Relaxed surfaces of Pb2Ba3O3 (P4/nmm)

Miller indices refer to the conventional cell with roughly a = 3.9 Å, c = 98.0 Å. A slab's termination, or an adsorbate's site, needn't be the most stable one. Unless it was free, the lattice is the bulk crystal's, which may come from another functional.

A (001) slab (24 Ba, 24 O and 16 Pb atoms), relaxed in RPBE with the first 58 atoms held:
64
Lattice="3.9658 0 0 0 3.9658 0 0 0 116.0267" pbc="T T F"
Pb 0.991 0.991 12.067
Pb 2.974 2.974 14.255
Pb 0.991 0.991 16.402
Pb 2.974 2.974 18.589
Pb 0.991 0.991 20.749
Pb 2.974 2.974 22.943
Pb 0.991 0.991 25.08
Pb 2.974 2.974 27.273
Pb 0.991 0.991 29.434
Pb 2.974 2.974 31.62
Pb 0.991 0.991 33.768
Pb 2.974 2.974 35.956
Pb 0.991 0.991 38.068
Pb 2.974 2.974 40.122
Ba 0.991 0.991 42.944
O 2.974 2.974 43.092
O 0.991 0.991 45.69
Ba 2.974 2.974 45.752
Ba 0.991 0.991 48.611
O 2.974 2.974 48.641
O 0.991 0.991 51.418
Ba 2.974 2.974 51.434
Ba 0.991 0.991 54.276
O 2.974 2.974 54.283
O 0.991 0.991 57.103
Ba 2.974 2.974 57.107
Ba 0.991 0.991 59.944
O 2.974 2.974 59.946
O 0.991 0.991 62.776
Ba 2.974 2.974 62.777
Ba 0.991 0.991 65.613
O 2.974 2.974 65.613
O 0.991 0.991 68.447
Ba 2.974 2.974 68.448
Ba 0.991 0.991 71.283
O 2.974 2.974 71.283
O 0.991 0.991 74.118
Ba 2.974 2.974 74.118
Ba 0.991 0.991 76.953
O 2.974 2.974 76.953
O 0.991 0.991 79.787
Ba 2.974 2.974 79.788
Ba 0.991 0.991 82.623
O 2.974 2.974 82.623
O 0.991 0.991 85.457
Ba 2.974 2.974 85.458
Ba 0.991 0.991 88.293
O 2.974 2.974 88.294
O 0.991 0.991 91.125
Ba 2.974 2.974 91.127
Ba 0.991 0.991 93.964
O 2.974 2.974 93.968
O 0.991 0.991 96.787
Ba 2.974 2.974 96.795
Ba 0.991 0.991 99.637
O 2.974 2.974 99.652
O 0.991 0.991 102.43
Ba 2.974 2.974 102.459
Pb 0.991 0.991 7.896
Pb 2.974 2.974 9.876
Ba 0.991 0.991 105.348
O 2.974 2.974 105.44
O 0.991 0.991 107.961
Ba 2.974 2.974 108.106

A (001) slab with H added as an adsorbate (48 Ba, 1 H, 48 O and 32 Pb atoms), relaxed in RPBE with the first 124 atoms held:
129
Lattice="3.9658 3.9658 0 -3.9658 3.9658 0 0 0 116.0267" pbc="T T F"
Ba -0.991 2.974 6.671
Ba 2.974 2.974 6.671
O 0.991 0.991 6.815
O 0.991 4.957 6.815
O -0.991 2.974 9.337
O 2.974 2.974 9.337
Ba 0.991 0.991 9.429
Ba 0.991 4.957 9.429
O 0.991 0.991 12.347
Ba -0.991 2.974 12.317
Ba 2.974 2.974 12.317
O 0.991 4.957 12.347
Ba 0.991 0.991 15.14
O -0.991 2.974 15.125
O 2.974 2.974 15.125
Ba 0.991 4.957 15.14
O 0.991 0.991 17.99
Ba -0.991 2.974 17.982
Ba 2.974 2.974 17.982
O 0.991 4.957 17.99
Ba 0.991 0.991 20.813
O -0.991 2.974 20.809
O 2.974 2.974 20.809
Ba 0.991 4.957 20.813
Ba -0.991 2.974 23.65
Ba 2.974 2.974 23.65
O 0.991 0.991 23.652
O 0.991 4.957 23.652
Ba 0.991 0.991 26.484
O -0.991 2.974 26.483
O 2.974 2.974 26.483
Ba 0.991 4.957 26.484
O 0.991 0.991 29.32
Ba -0.991 2.974 29.319
Ba 2.974 2.974 29.319
O 0.991 4.957 29.32
Ba 0.991 0.991 32.154
O -0.991 2.974 32.154
O 2.974 2.974 32.154
Ba 0.991 4.957 32.154
O 0.991 0.991 34.989
Ba -0.991 2.974 34.989
Ba 2.974 2.974 34.989
O 0.991 4.957 34.989
Ba 0.991 0.991 37.824
O -0.991 2.974 37.824
O 2.974 2.974 37.824
Ba 0.991 4.957 37.824
O 0.991 0.991 40.659
Ba -0.991 2.974 40.659
Ba 2.974 2.974 40.659
O 0.991 4.957 40.659
Ba 0.991 0.991 43.494
O -0.991 2.974 43.494
O 2.974 2.974 43.494
Ba 0.991 4.957 43.494
O 0.991 0.991 46.33
Ba -0.991 2.974 46.329
Ba 2.974 2.974 46.329
O 0.991 4.957 46.33
Ba 0.991 0.991 49.164
O -0.991 2.974 49.163
O 2.974 2.974 49.163
Ba 0.991 4.957 49.164
O 0.991 0.991 52
Ba -0.991 2.974 51.999
Ba 2.974 2.974 51.999
O 0.991 4.957 52
Ba 0.991 0.991 54.833
O -0.991 2.974 54.831
O 2.974 2.974 54.831
Ba 0.991 4.957 54.833
O 0.991 0.991 57.674
Ba -0.991 2.974 57.67
Ba 2.974 2.974 57.67
O 0.991 4.957 57.674
Ba 0.991 0.991 60.501
O -0.991 2.974 60.493
O 2.974 2.974 60.493
Ba 0.991 4.957 60.501
Ba -0.991 2.974 63.343
Ba 2.974 2.974 63.343
O 0.991 0.991 63.358
O 0.991 4.957 63.358
O -0.991 2.974 66.136
O 2.974 2.974 66.136
Ba 0.991 0.991 66.166
Ba 0.991 4.957 66.166
Ba -0.991 2.974 69.025
Ba 2.974 2.974 69.025
O 0.991 0.991 69.086
O 0.991 4.957 69.086
O -0.991 2.974 71.685
O 2.974 2.974 71.685
Ba 0.991 0.991 71.833
Ba 0.991 4.957 71.833
Pb -0.991 2.974 74.654
Pb 2.974 2.974 74.654
Pb 0.991 0.991 76.709
Pb 0.991 4.957 76.709
Pb -0.991 2.974 78.821
Pb 2.974 2.974 78.821
Pb 0.991 0.991 81.009
Pb 0.991 4.957 81.009
Pb -0.991 2.974 83.156
Pb 2.974 2.974 83.156
Pb 0.991 0.991 85.343
Pb 0.991 4.957 85.343
Pb -0.991 2.974 87.503
Pb 2.974 2.974 87.503
Pb 0.991 0.991 89.697
Pb 0.991 4.957 89.697
Pb -0.991 2.974 91.834
Pb 2.974 2.974 91.834
Pb 0.991 0.991 94.028
Pb 0.991 4.957 94.028
Pb -0.991 2.974 96.188
Pb 2.974 2.974 96.188
Pb 0.991 0.991 98.375
Pb 0.991 4.957 98.375
Pb -0.991 2.974 100.522
Pb 2.974 2.974 100.522
Pb 0.991 0.991 102.71
Pb 0.991 4.957 102.71
Pb -0.79 2.974 104.921
Pb 2.773 2.974 104.921
Pb 0.991 1.202 107.192
Pb 0.991 4.747 107.192
H 0.991 2.974 108.308

A (001) slab with H added as an adsorbate (48 Ba, 1 H, 48 O and 32 Pb atoms), relaxed in RPBE with the first 124 atoms held:
129
Lattice="3.9658 3.9658 0 -3.9658 3.9658 0 0 0 116.0267" pbc="T T F"
Ba -0.991 2.974 6.671
Ba 2.974 2.974 6.671
O 0.991 0.991 6.815
O 0.991 4.957 6.815
O -0.991 2.974 9.337
O 2.974 2.974 9.337
Ba 0.991 0.991 9.429
Ba 0.991 4.957 9.429
O 0.991 0.991 12.347
Ba -0.991 2.974 12.317
Ba 2.974 2.974 12.317
O 0.991 4.957 12.347
Ba 0.991 0.991 15.14
O -0.991 2.974 15.125
O 2.974 2.974 15.125
Ba 0.991 4.957 15.14
O 0.991 0.991 17.99
Ba -0.991 2.974 17.982
Ba 2.974 2.974 17.982
O 0.991 4.957 17.99
Ba 0.991 0.991 20.813
O -0.991 2.974 20.809
O 2.974 2.974 20.809
Ba 0.991 4.957 20.813
Ba -0.991 2.974 23.65
Ba 2.974 2.974 23.65
O 0.991 0.991 23.652
O 0.991 4.957 23.652
Ba 0.991 0.991 26.484
O -0.991 2.974 26.483
O 2.974 2.974 26.483
Ba 0.991 4.957 26.484
O 0.991 0.991 29.32
Ba -0.991 2.974 29.319
Ba 2.974 2.974 29.319
O 0.991 4.957 29.32
Ba 0.991 0.991 32.154
O -0.991 2.974 32.154
O 2.974 2.974 32.154
Ba 0.991 4.957 32.154
O 0.991 0.991 34.989
Ba -0.991 2.974 34.989
Ba 2.974 2.974 34.989
O 0.991 4.957 34.989
Ba 0.991 0.991 37.824
O -0.991 2.974 37.824
O 2.974 2.974 37.824
Ba 0.991 4.957 37.824
O 0.991 0.991 40.659
Ba -0.991 2.974 40.659
Ba 2.974 2.974 40.659
O 0.991 4.957 40.659
Ba 0.991 0.991 43.494
O -0.991 2.974 43.494
O 2.974 2.974 43.494
Ba 0.991 4.957 43.494
O 0.991 0.991 46.33
Ba -0.991 2.974 46.329
Ba 2.974 2.974 46.329
O 0.991 4.957 46.33
Ba 0.991 0.991 49.164
O -0.991 2.974 49.163
O 2.974 2.974 49.163
Ba 0.991 4.957 49.164
O 0.991 0.991 52
Ba -0.991 2.974 51.999
Ba 2.974 2.974 51.999
O 0.991 4.957 52
Ba 0.991 0.991 54.833
O -0.991 2.974 54.831
O 2.974 2.974 54.831
Ba 0.991 4.957 54.833
O 0.991 0.991 57.674
Ba -0.991 2.974 57.67
Ba 2.974 2.974 57.67
O 0.991 4.957 57.674
Ba 0.991 0.991 60.501
O -0.991 2.974 60.493
O 2.974 2.974 60.493
Ba 0.991 4.957 60.501
Ba -0.991 2.974 63.343
Ba 2.974 2.974 63.343
O 0.991 0.991 63.358
O 0.991 4.957 63.358
O -0.991 2.974 66.136
O 2.974 2.974 66.136
Ba 0.991 0.991 66.166
Ba 0.991 4.957 66.166
Ba -0.991 2.974 69.025
Ba 2.974 2.974 69.025
O 0.991 0.991 69.086
O 0.991 4.957 69.086
O -0.991 2.974 71.685
O 2.974 2.974 71.685
Ba 0.991 0.991 71.833
Ba 0.991 4.957 71.833
Pb -0.991 2.974 74.654
Pb 2.974 2.974 74.654
Pb 0.991 0.991 76.709
Pb 0.991 4.957 76.709
Pb -0.991 2.974 78.821
Pb 2.974 2.974 78.821
Pb 0.991 0.991 81.009
Pb 0.991 4.957 81.009
Pb -0.991 2.974 83.156
Pb 2.974 2.974 83.156
Pb 0.991 0.991 85.343
Pb 0.991 4.957 85.343
Pb -0.991 2.974 87.503
Pb 2.974 2.974 87.503
Pb 0.991 0.991 89.697
Pb 0.991 4.957 89.697
Pb -0.991 2.974 91.834
Pb 2.974 2.974 91.834
Pb 0.991 0.991 94.028
Pb 0.991 4.957 94.028
Pb -0.991 2.974 96.188
Pb 2.974 2.974 96.188
Pb 0.991 0.991 98.375
Pb 0.991 4.957 98.375
Pb -0.991 2.974 100.522
Pb 2.974 2.974 100.522
Pb 0.991 0.991 102.71
Pb 0.991 4.957 102.71
Pb -0.991 2.974 104.951
Pb 2.974 2.974 104.951
Pb 0.991 0.991 106.97
Pb 0.991 4.957 106.966
H 0.991 0.991 108.854

A (001) slab with H added as an adsorbate (48 Ba, 1 H, 48 O and 32 Pb atoms), relaxed in RPBE with the first 120 atoms held:
129
Lattice="3.9658 3.9658 0 -3.9658 3.9658 0 0 0 116.0267" pbc="T T F"
Pb 0.991 0.991 6.646
Pb 0.991 4.957 6.646
Pb -0.991 2.974 8.626
Pb 2.974 2.974 8.626
Pb 0.991 0.991 10.817
Pb 0.991 4.957 10.817
Pb -0.991 2.974 13.005
Pb 2.974 2.974 13.005
Pb 0.991 0.991 15.152
Pb 0.991 4.957 15.152
Pb -0.991 2.974 17.339
Pb 2.974 2.974 17.339
Pb 0.991 0.991 19.499
Pb 0.991 4.957 19.499
Pb -0.991 2.974 21.693
Pb 2.974 2.974 21.693
Pb 0.991 0.991 23.83
Pb 0.991 4.957 23.83
Pb -0.991 2.974 26.023
Pb 2.974 2.974 26.023
Pb 0.991 0.991 28.184
Pb 0.991 4.957 28.184
Pb -0.991 2.974 30.37
Pb 2.974 2.974 30.37
Pb 0.991 0.991 32.518
Pb 0.991 4.957 32.518
Pb -0.991 2.974 34.706
Pb 2.974 2.974 34.706
Pb 0.991 0.991 36.818
Pb 0.991 4.957 36.818
Pb -0.991 2.974 38.872
Pb 2.974 2.974 38.872
Ba 0.991 0.991 41.694
Ba 0.991 4.957 41.694
O -0.991 2.974 41.842
O 2.974 2.974 41.842
O 0.991 0.991 44.44
O 0.991 4.957 44.44
Ba -0.991 2.974 44.502
Ba 2.974 2.974 44.502
Ba 0.991 0.991 47.361
O -0.991 2.974 47.391
O 2.974 2.974 47.391
Ba 0.991 4.957 47.361
O 0.991 0.991 50.168
Ba -0.991 2.974 50.184
Ba 2.974 2.974 50.184
O 0.991 4.957 50.168
Ba 0.991 0.991 53.026
O -0.991 2.974 53.033
O 2.974 2.974 53.033
Ba 0.991 4.957 53.026
O 0.991 0.991 55.853
Ba -0.991 2.974 55.857
Ba 2.974 2.974 55.857
O 0.991 4.957 55.853
Ba 0.991 0.991 58.694
O -0.991 2.974 58.696
O 2.974 2.974 58.696
Ba 0.991 4.957 58.694
O 0.991 0.991 61.526
Ba -0.991 2.974 61.527
Ba 2.974 2.974 61.527
O 0.991 4.957 61.526
Ba 0.991 0.991 64.363
O -0.991 2.974 64.363
O 2.974 2.974 64.363
Ba 0.991 4.957 64.363
O 0.991 0.991 67.197
Ba -0.991 2.974 67.198
Ba 2.974 2.974 67.198
O 0.991 4.957 67.197
Ba 0.991 0.991 70.033
O -0.991 2.974 70.033
O 2.974 2.974 70.033
Ba 0.991 4.957 70.033
O 0.991 0.991 72.868
Ba -0.991 2.974 72.868
Ba 2.974 2.974 72.868
O 0.991 4.957 72.868
Ba 0.991 0.991 75.703
O -0.991 2.974 75.703
O 2.974 2.974 75.703
Ba 0.991 4.957 75.703
O 0.991 0.991 78.537
Ba -0.991 2.974 78.538
Ba 2.974 2.974 78.538
O 0.991 4.957 78.537
Ba 0.991 0.991 81.373
O -0.991 2.974 81.373
O 2.974 2.974 81.373
Ba 0.991 4.957 81.373
O 0.991 0.991 84.207
Ba -0.991 2.974 84.208
Ba 2.974 2.974 84.208
O 0.991 4.957 84.207
Ba 0.991 0.991 87.043
O -0.991 2.974 87.044
O 2.974 2.974 87.044
Ba 0.991 4.957 87.043
O 0.991 0.991 89.875
Ba -0.991 2.974 89.877
Ba 2.974 2.974 89.877
O 0.991 4.957 89.875
Ba 0.991 0.991 92.714
O -0.991 2.974 92.718
O 2.974 2.974 92.718
Ba 0.991 4.957 92.714
O 0.991 0.991 95.537
Ba -0.991 2.974 95.545
Ba 2.974 2.974 95.545
O 0.991 4.957 95.537
Ba 0.991 0.991 98.387
O -0.991 2.974 98.402
O 2.974 2.974 98.402
Ba 0.991 4.957 98.387
O 0.991 0.991 101.18
Ba -0.991 2.974 101.209
Ba 2.974 2.974 101.209
O 0.991 4.957 101.18
Ba 0.988 0.991 103.933
Ba 1.004 4.957 104.073
O -0.959 2.936 104.251
O 3.006 3.012 104.251
O 0.781 4.957 106.648
Ba -0.93 3.014 106.886
Ba -0.93 6.9 106.886
O -2.95 4.957 107.018
H -2.973 4.957 108.007

A (001) slab (48 Ba, 48 O and 32 Pb atoms), relaxed in RPBE with the first 124 atoms held:
128
Lattice="3.9658 3.9658 0 -3.9658 3.9658 0 0 0 116.0267" pbc="T T F"
Ba -0.991 2.974 6.671
Ba 2.974 2.974 6.671
O 0.991 0.991 6.815
O 0.991 4.957 6.815
O -0.991 2.974 9.337
O 2.974 2.974 9.337
Ba 0.991 0.991 9.429
Ba 0.991 4.957 9.429
O 0.991 0.991 12.347
Ba -0.991 2.974 12.317
Ba 2.974 2.974 12.317
O 0.991 4.957 12.347
Ba 0.991 0.991 15.14
O -0.991 2.974 15.125
O 2.974 2.974 15.125
Ba 0.991 4.957 15.14
O 0.991 0.991 17.99
Ba -0.991 2.974 17.982
Ba 2.974 2.974 17.982
O 0.991 4.957 17.99
Ba 0.991 0.991 20.813
O -0.991 2.974 20.809
O 2.974 2.974 20.809
Ba 0.991 4.957 20.813
Ba -0.991 2.974 23.65
Ba 2.974 2.974 23.65
O 0.991 0.991 23.652
O 0.991 4.957 23.652
Ba 0.991 0.991 26.484
O -0.991 2.974 26.483
O 2.974 2.974 26.483
Ba 0.991 4.957 26.484
O 0.991 0.991 29.32
Ba -0.991 2.974 29.319
Ba 2.974 2.974 29.319
O 0.991 4.957 29.32
Ba 0.991 0.991 32.154
O -0.991 2.974 32.154
O 2.974 2.974 32.154
Ba 0.991 4.957 32.154
O 0.991 0.991 34.989
Ba -0.991 2.974 34.989
Ba 2.974 2.974 34.989
O 0.991 4.957 34.989
Ba 0.991 0.991 37.824
O -0.991 2.974 37.824
O 2.974 2.974 37.824
Ba 0.991 4.957 37.824
O 0.991 0.991 40.659
Ba -0.991 2.974 40.659
Ba 2.974 2.974 40.659
O 0.991 4.957 40.659
Ba 0.991 0.991 43.494
O -0.991 2.974 43.494
O 2.974 2.974 43.494
Ba 0.991 4.957 43.494
O 0.991 0.991 46.33
Ba -0.991 2.974 46.329
Ba 2.974 2.974 46.329
O 0.991 4.957 46.33
Ba 0.991 0.991 49.164
O -0.991 2.974 49.163
O 2.974 2.974 49.163
Ba 0.991 4.957 49.164
O 0.991 0.991 52
Ba -0.991 2.974 51.999
Ba 2.974 2.974 51.999
O 0.991 4.957 52
Ba 0.991 0.991 54.833
O -0.991 2.974 54.831
O 2.974 2.974 54.831
Ba 0.991 4.957 54.833
O 0.991 0.991 57.674
Ba -0.991 2.974 57.67
Ba 2.974 2.974 57.67
O 0.991 4.957 57.674
Ba 0.991 0.991 60.501
O -0.991 2.974 60.493
O 2.974 2.974 60.493
Ba 0.991 4.957 60.501
Ba -0.991 2.974 63.343
Ba 2.974 2.974 63.343
O 0.991 0.991 63.358
O 0.991 4.957 63.358
O -0.991 2.974 66.136
O 2.974 2.974 66.136
Ba 0.991 0.991 66.166
Ba 0.991 4.957 66.166
Ba -0.991 2.974 69.025
Ba 2.974 2.974 69.025
O 0.991 0.991 69.086
O 0.991 4.957 69.086
O -0.991 2.974 71.685
O 2.974 2.974 71.685
Ba 0.991 0.991 71.833
Ba 0.991 4.957 71.833
Pb -0.991 2.974 74.654
Pb 2.974 2.974 74.654
Pb 0.991 0.991 76.709
Pb 0.991 4.957 76.709
Pb -0.991 2.974 78.821
Pb 2.974 2.974 78.821
Pb 0.991 0.991 81.009
Pb 0.991 4.957 81.009
Pb -0.991 2.974 83.156
Pb 2.974 2.974 83.156
Pb 0.991 0.991 85.343
Pb 0.991 4.957 85.343
Pb -0.991 2.974 87.503
Pb 2.974 2.974 87.503
Pb 0.991 0.991 89.697
Pb 0.991 4.957 89.697
Pb -0.991 2.974 91.834
Pb 2.974 2.974 91.834
Pb 0.991 0.991 94.028
Pb 0.991 4.957 94.028
Pb -0.991 2.974 96.188
Pb 2.974 2.974 96.188
Pb 0.991 0.991 98.375
Pb 0.991 4.957 98.375
Pb -0.991 2.974 100.522
Pb 2.974 2.974 100.522
Pb 0.991 0.991 102.71
Pb 0.991 4.957 102.71
Pb -1.112 2.974 104.973
Pb -0.87 6.94 104.973
Pb 0.991 1.228 107.019
Pb 0.991 4.721 107.019
